Relaxed surfaces of IrPd4Li5In6 (F-43m)

Miller indices refer to the conventional cell with roughly a = 12.8 Å. A slab's termination, or an adsorbate's site, needn't be the most stable one. Unless it was free, the lattice is the bulk crystal's, which may come from another functional.

A (111) slab (24 In, 4 Ir, 20 Li and 16 Pd atoms), relaxed in r2SCAN+rVV10 with the first 28 atoms held:
64
Lattice="9.0685 0 0 -4.5343 7.8536 0 0 0 29.1228" pbc="T T F"
Li 2.311 1.334 11.78
Li 6.757 1.334 11.78
In 0 5.236 11.77
Li 4.534 5.185 11.78
Ir 0 0 12.723
Pd -2.234 3.946 12.75
Pd 2.234 3.946 12.75
Pd 0 7.815 12.75
In 4.534 2.618 13.549
In 0 2.516 13.613
In -2.355 6.595 13.613
In 2.355 6.595 13.613
Li 2.235 1.291 14.548
Li 6.833 1.291 14.548
Li 4.534 5.272 14.548
Pd 0 5.236 14.574
In 4.534 0.027 15.509
In 2.29 3.913 15.509
In 6.778 3.913 15.509
Li 0 0 15.554
Ir 4.534 2.618 16.426
Pd 0 2.656 16.398
Pd -2.234 6.525 16.398
Pd 2.234 6.525 16.398
In 2.185 1.262 17.384
In 6.883 1.262 17.384
In 4.534 5.33 17.384
In 0 5.236 17.459
Pd 0 0 7.637
In 0 2.726 7.943
In -2.173 6.49 7.943
In 2.173 6.49 7.943
Li 4.534 2.618 8.095
Pd 2.185 1.261 9.078
Pd 6.884 1.261 9.078
Ir 0 5.236 9.061
Pd 4.534 5.331 9.078
In 4.534 0.079 9.885
In 2.336 3.887 9.885
In 6.733 3.887 9.885
In 0 0 10.18
Pd 4.534 2.618 10.77
Li 0 2.633 10.863
Li -2.254 6.537 10.863
Li 2.254 6.537 10.863
Pd 0 0 18.164
Li -2.266 3.927 18.264
Li 2.266 3.927 18.264
Li 0 7.853 18.264
Li 0 2.574 19.173
In 4.534 2.618 19.25
Li -2.305 6.567 19.173
Li 2.305 6.567 19.173
Pd 2.284 1.319 20.145
Pd 6.785 1.319 20.145
Ir 0 5.236 20.133
Pd 4.534 5.216 20.145
In 0 0 20.846
In -2.226 3.95 20.967
In 2.226 3.95 20.967
In 0 7.806 20.967
Li 0 2.562 21.977
Li -2.316 6.573 21.977
Li 2.316 6.573 21.977

A (111) slab (24 In, 4 Ir, 20 Li and 16 Pd atoms), relaxed in r2SCAN+rVV10 with the first 24 atoms held:
64
Lattice="9.0685 0 0 -4.5343 7.8536 0 0 0 28.2775" pbc="T T F"
Ir 4.534 2.618 11.826
Pd 0 2.656 11.799
Pd -2.234 6.525 11.799
Pd 2.234 6.525 11.799
In 2.185 1.262 12.785
In 6.883 1.262 12.785
In 4.534 5.33 12.785
In 0 5.236 12.859
Pd 0 0 13.677
Li -2.235 3.945 13.703
Li 2.235 3.945 13.703
Li 0 7.817 13.703
Li 0 2.567 14.585
In 4.534 2.618 14.574
Li -2.311 6.57 14.585
Li 2.311 6.57 14.585
Ir 0 5.236 15.528
Pd 2.3 1.328 15.555
Pd 6.768 1.328 15.555
Pd 4.534 5.197 15.555
In 0 0 16.354
In -2.179 3.977 16.418
In 2.179 3.977 16.418
In 0 7.752 16.418
Li 1.936 1.118 7.091
Li 7.133 1.118 7.091
In 0 5.236 7.144
Li 4.534 5.618 7.091
In 4.534 2.618 8.033
Pd -2.225 3.951 8.238
Pd 2.225 3.951 8.238
Pd 0 7.805 8.238
Ir 0 0 8.594
In 0 2.582 8.951
In -2.298 6.563 8.951
In 2.298 6.563 8.951
Li 2.406 1.389 9.767
Li 6.662 1.389 9.767
Li 4.534 5.075 9.767
Pd 0 5.236 10.084
In 4.534 0.055 10.927
In 2.315 3.899 10.927
In 6.754 3.899 10.927
Li 0 0 11.054
Li 0 2.629 17.287
Li -2.258 6.539 17.287
Li 2.258 6.539 17.287
Pd 4.534 2.618 17.437
Li 0 5.236 18.114
In 2.24 1.293 18.304
In 6.829 1.293 18.304
In 4.534 5.267 18.304
Ir 0 0 19.329
Pd 4.534 0.05 19.255
Pd 2.31 3.902 19.255
Pd 6.758 3.902 19.255
In 0 2.647 20.14
In -2.242 6.53 20.14
In 2.242 6.53 20.14
In 4.534 2.618 20.257
Pd 0 5.236 20.491
Li 2.175 1.256 21.2
Li 6.894 1.256 21.2
Li 4.534 5.342 21.2

A (110) slab (36 In, 6 Ir, 30 Li and 24 Pd atoms), relaxed in r2SCAN+rVV10 with the first 32 atoms held:
96
Lattice="9.0685 0 0 0 12.8248 0 0 0 25.7634" pbc="T T F"
In 4.534 7.953 11.704
In 0 8.073 11.71
Li 0 11.191 11.748
Li 2.235 0 11.824
Li 6.833 0 11.824
Pd 2.234 3.206 11.759
Pd 6.835 3.206 11.759
In 0 4.826 11.815
Li 4.534 4.778 11.836
Li 2.299 6.412 11.76
Li 6.77 6.412 11.76
Pd 2.3 9.619 11.825
Pd 6.768 9.619 11.825
In 4.534 11.238 11.769
In 0 1.541 11.88
In 4.534 1.661 11.874
Ir 0 0 14.059
Li 2.311 1.634 14.059
Li 6.757 1.634 14.059
Li 0 3.161 14.059
Pd 4.534 3.206 14.059
In 2.349 4.751 14.059
In 6.72 4.751 14.059
Ir 0 6.412 14.059
Pd 4.534 6.459 14.059
In 2.244 7.999 14.059
In 6.824 7.999 14.059
Pd 4.534 9.619 14.059
Li 0 9.664 14.059
In 2.179 11.284 14.059
In 6.889 11.284 14.059
Pd 4.534 12.778 14.059
Li 2.296 0.049 6.513
Li 6.772 0.049 6.513
Li 2.2 6.48 7.002
Li 6.868 6.48 7.002
In 4.534 1.649 7.149
In 0 1.584 7.178
In 0 4.703 7.197
Li 4.534 4.661 7.217
In 4.534 11.301 7.241
Pd 2.244 3.136 7.355
Pd 6.824 3.136 7.355
In 4.534 7.956 7.353
In 0 8.208 7.405
Pd 2.371 9.558 7.415
Pd 6.698 9.558 7.415
Li 0 11.128 7.373
In 2.32 4.885 9.43
In 6.748 4.885 9.43
Pd 0 0.03 9.532
In 2.293 1.548 9.477
In 6.775 1.548 9.477
Li 4.534 3.244 9.52
Pd 0 6.38 9.522
Ir 4.534 6.383 9.532
Li 2.224 8.028 9.51
Li 6.845 8.028 9.51
Li 4.534 9.607 9.515
In 2.24 11.25 9.46
In 6.828 11.25 9.46
Pd 0 9.759 9.637
Ir 4.534 0.051 9.711
Pd 0 3.129 9.668
In 0 1.54 16.209
Li 4.534 4.687 16.246
In 0 4.762 16.223
Li 0 11.327 16.208
Li 2.285 0.067 16.307
Li 6.784 0.067 16.307
In 4.534 1.712 16.259
Pd 2.241 3.191 16.342
Pd 6.828 3.191 16.342
In 4.534 11.2 16.316
Li 2.357 6.335 16.44
Li 6.711 6.335 16.44
In 0 8.023 16.424
Pd 2.27 9.619 16.36
Pd 6.799 9.619 16.36
In 4.534 8.019 16.458
Ir 4.534 6.117 18.243
Pd 0 9.983 18.215
Pd 0 0.058 18.449
Ir 4.534 0.06 18.375
Pd 0 3.129 18.437
Pd 0 6.185 18.409
Li 2.116 7.93 18.707
Li 6.952 7.93 18.707
In 2.264 11.321 18.691
In 6.804 11.321 18.691
In 2.261 1.584 18.804
In 6.807 1.584 18.804
In 2.286 4.803 18.788
In 6.783 4.803 18.788
Li 4.534 9.686 18.837
Li 4.534 3.178 18.928

A (331) slab (48 In, 8 Ir, 40 Li and 32 Pd atoms), relaxed in r2SCAN+rVV10 with the first 48 atoms held:
128
Lattice="9.0685 0 0 4.5343 19.7644 0 0 0 25.7586" pbc="T T F"
In 2.355 5.782 10.841
In 6.714 5.782 10.841
In 4.534 15.679 10.921
In 9.069 15.563 10.955
Li 4.534 4.205 11.212
Pd 9.069 4.161 11.223
Li 6.833 14.05 11.254
Li 11.304 14.05 11.254
In 2.29 2.585 11.594
In 6.778 2.585 11.594
Li 9.069 12.442 11.555
In 4.534 12.493 11.564
Pd 9.069 1.086 11.947
Ir 4.534 1.04 11.958
Pd 6.768 10.93 11.991
Pd 11.369 10.93 11.991
In 9.069 9.4 12.233
In 4.534 9.282 12.255
In 6.72 19.188 12.339
In 11.417 19.188 12.339
Li 2.299 7.794 12.663
Li 6.77 7.794 12.663
Li 9.069 17.64 12.704
Pd 4.534 17.684 12.694
Li 4.534 6.221 13.112
In 9.069 6.263 13.08
Li 6.757 16.154 13.054
Li 11.38 16.154 13.054
Pd 2.234 4.673 13.397
Pd 6.835 4.673 13.397
Pd 4.534 14.517 13.44
Ir 9.069 14.563 13.429
In 6.889 13.063 13.783
In 11.248 13.063 13.783
In 9.069 3.08 13.897
In 4.534 3.196 13.863
Li 2.235 1.568 14.196
Li 6.833 1.568 14.196
Pd 4.534 11.443 14.165
Li 9.069 11.486 14.155
In 4.534 0.011 14.506
In 6.824 9.866 14.536
In 11.313 9.866 14.536
Li 4.534 19.724 14.497
Ir 9.069 8.322 14.9
Pd 4.534 8.368 14.89
Pd 6.835 18.212 14.933
Pd 11.302 18.212 14.933
Li 2.022 1.419 7.113
Li 7.049 1.419 7.111
Li 9.071 11.48 7.272
In 4.529 11.538 7.358
Pd 2.354 9.81 7.825
Pd 6.708 9.808 7.826
In 6.808 18.143 7.756
In 11.33 18.143 7.76
Pd 9.069 19.612 7.781
In 4.531 8.269 7.987
In 9.067 8.466 8.019
Ir 4.535 19.484 8.038
Li 2.243 6.752 8.114
Li 6.821 6.752 8.114
Li 4.534 16.553 8.114
Pd 9.069 16.617 8.419
In 9.067 5.11 8.504
In 6.836 14.982 8.466
In 11.3 14.98 8.463
Li 4.534 5.099 8.638
In 4.533 2.231 8.98
Pd 2.224 3.66 9.146
Pd 6.845 3.658 9.146
Ir 4.534 13.633 9.102
Pd 9.067 13.579 9.123
In 9.069 2.054 9.22
In 6.847 11.996 9.367
In 11.288 11.997 9.368
Li 2.273 0.5 9.647
Li 6.795 0.502 9.647
Li 4.536 10.305 9.815
Pd 9.068 10.545 9.764
Li 2.204 8.837 10.157
Li 6.864 8.839 10.159
In 9.068 18.712 10.233
Li 4.535 18.632 10.289
Pd 9.068 7.205 10.514
Ir 4.534 7.269 10.486
Pd 6.822 17.121 10.471
Pd 11.314 17.121 10.47
In 9.069 16.57 15.153
In 4.533 16.773 15.188
In 2.313 6.773 15.294
In 6.755 6.77 15.294
Pd 4.532 5.279 15.504
Li 9.069 5.214 15.617
Li 6.765 15.174 15.554
Li 11.373 15.172 15.554
Li 9.069 13.629 15.815
Li 2.301 3.608 15.963
Li 6.769 3.61 15.963
In 4.536 13.49 15.986
Ir 9.07 1.945 16.358
Pd 4.536 1.97 16.412
Pd 6.785 11.927 16.414
Pd 11.358 11.925 16.414
In 2.245 0.532 16.78
In 6.825 0.531 16.779
In 4.539 10.372 16.791
In 9.071 10.43 16.832
Pd 9.067 18.603 16.988
Li 4.538 7.098 17.413
Li 6.833 8.891 17.447
Li 2.243 8.897 17.455
In 9.073 7.239 17.603
Ir 4.535 15.607 17.606
Pd 2.183 5.559 17.653
Pd 6.898 5.56 17.656
Pd 9.07 15.671 17.672
In 6.779 17.207 17.659
In 11.359 17.21 17.659
Li 4.535 18.904 17.686
In 4.54 4.225 17.982
Pd 9.071 12.806 18.013
In 9.076 4.01 18.07
In 6.815 14.176 18.222
In 11.325 14.177 18.22
Li 2.366 2.597 18.632
Li 6.717 2.598 18.629
Li 4.535 12.549 18.696

A (311) slab (36 In, 6 Ir, 30 Li and 24 Pd atoms), relaxed in r2SCAN+rVV10 with the first 36 atoms held:
96
Lattice="9.0685 0 0 -4.5343 15.0384 0 0 0 26.8249" pbc="T T F"
Pd 0 5.469 11.525
Li 4.534 5.488 11.484
Li -2.299 13.017 11.539
Li 2.299 13.017 11.539
In 4.534 2.685 11.921
In 0 2.628 12.027
In -2.349 10.229 12.061
In 2.349 10.229 12.061
Ir 0 0 12.492
Pd -2.234 7.489 12.478
Pd 2.234 7.489 12.478
Pd 0 15.018 12.534
In 2.29 4.778 12.99
In 6.778 4.778 12.99
In 0 12.29 12.951
Li 4.534 12.251 12.985
Li 2.235 2.022 13.445
Li 6.833 2.022 13.445
Li 0 9.551 13.499
Pd 4.534 9.57 13.459
In 4.534 6.934 13.924
In -2.355 14.381 13.886
In 2.355 14.381 13.886
In 0 6.889 14.035
Pd 0 4.121 14.383
Ir 4.534 4.101 14.425
Pd -2.234 11.651 14.439
Pd 2.234 11.651 14.439
In 4.534 1.395 14.904
Li -2.311 8.9 14.88
Li 2.311 8.9 14.88
Li 0 1.394 14.956
Li 2.235 6.181 15.405
Li 6.833 6.181 15.405
Pd 0 13.671 15.392
Li 4.534 13.69 15.351
In 4.534 14.782 7.14
Li 2.679 6.537 7.223
Li 6.389 6.537 7.223
Pd 4.534 12.22 8.05
In 4.534 9.528 8.199
In 2.33 1.956 8.29
In 6.739 1.956 8.29
Pd -2.363 14.354 8.737
Pd 2.363 14.354 8.737
In 0 4.045 8.849
Pd 0 6.71 8.776
Li 4.534 4.196 8.958
Ir 4.534 7.062 8.953
Li -1.8 8.84 9.014
Li 1.8 8.84 9.014
In -2.082 11.638 9.001
In 2.082 11.638 9.001
Pd 4.534 1.34 9.636
Li 0 1.289 9.718
In 2.317 6.146 9.996
In 6.751 6.146 9.996
In 0 13.738 9.974
In 4.534 13.717 10.261
Pd 2.214 3.437 10.586
Pd 6.855 3.437 10.586
Ir 0 10.95 10.607
Pd 4.534 10.99 10.625
In 0 8.248 11.027
Li 2.294 0.661 11.079
Li 6.774 0.661 11.079
Li 4.534 8.317 11.125
In 4.534 10.808 15.777
In 2.209 3.384 15.889
In 6.86 3.384 15.889
In 0 10.784 15.984
Pd 2.309 0.685 16.363
Pd 6.759 0.685 16.363
Ir 0 8.134 16.388
Pd 4.534 8.173 16.396
Li 0 5.412 16.724
In 4.534 5.514 16.933
In -2.154 13.015 16.97
In 2.154 13.015 16.97
Pd 0 2.615 17.237
Li 4.534 2.852 17.422
In -2.247 7.586 17.754
In 2.247 7.586 17.754
Ir 4.534 12.462 17.778
In 0 0.047 17.866
In 4.534 0.044 17.942
Pd 2.177 4.873 18.095
Pd 6.891 4.873 18.095
Li -2.924 10.395 18.143
Li 2.924 10.395 18.143
Pd 0 12.25 18.24
Li 0 9.651 18.581
Li 2.134 2.026 18.748
Li 6.935 2.026 18.748
Li 0 6.784 19.165
In 0 4.118 19.438
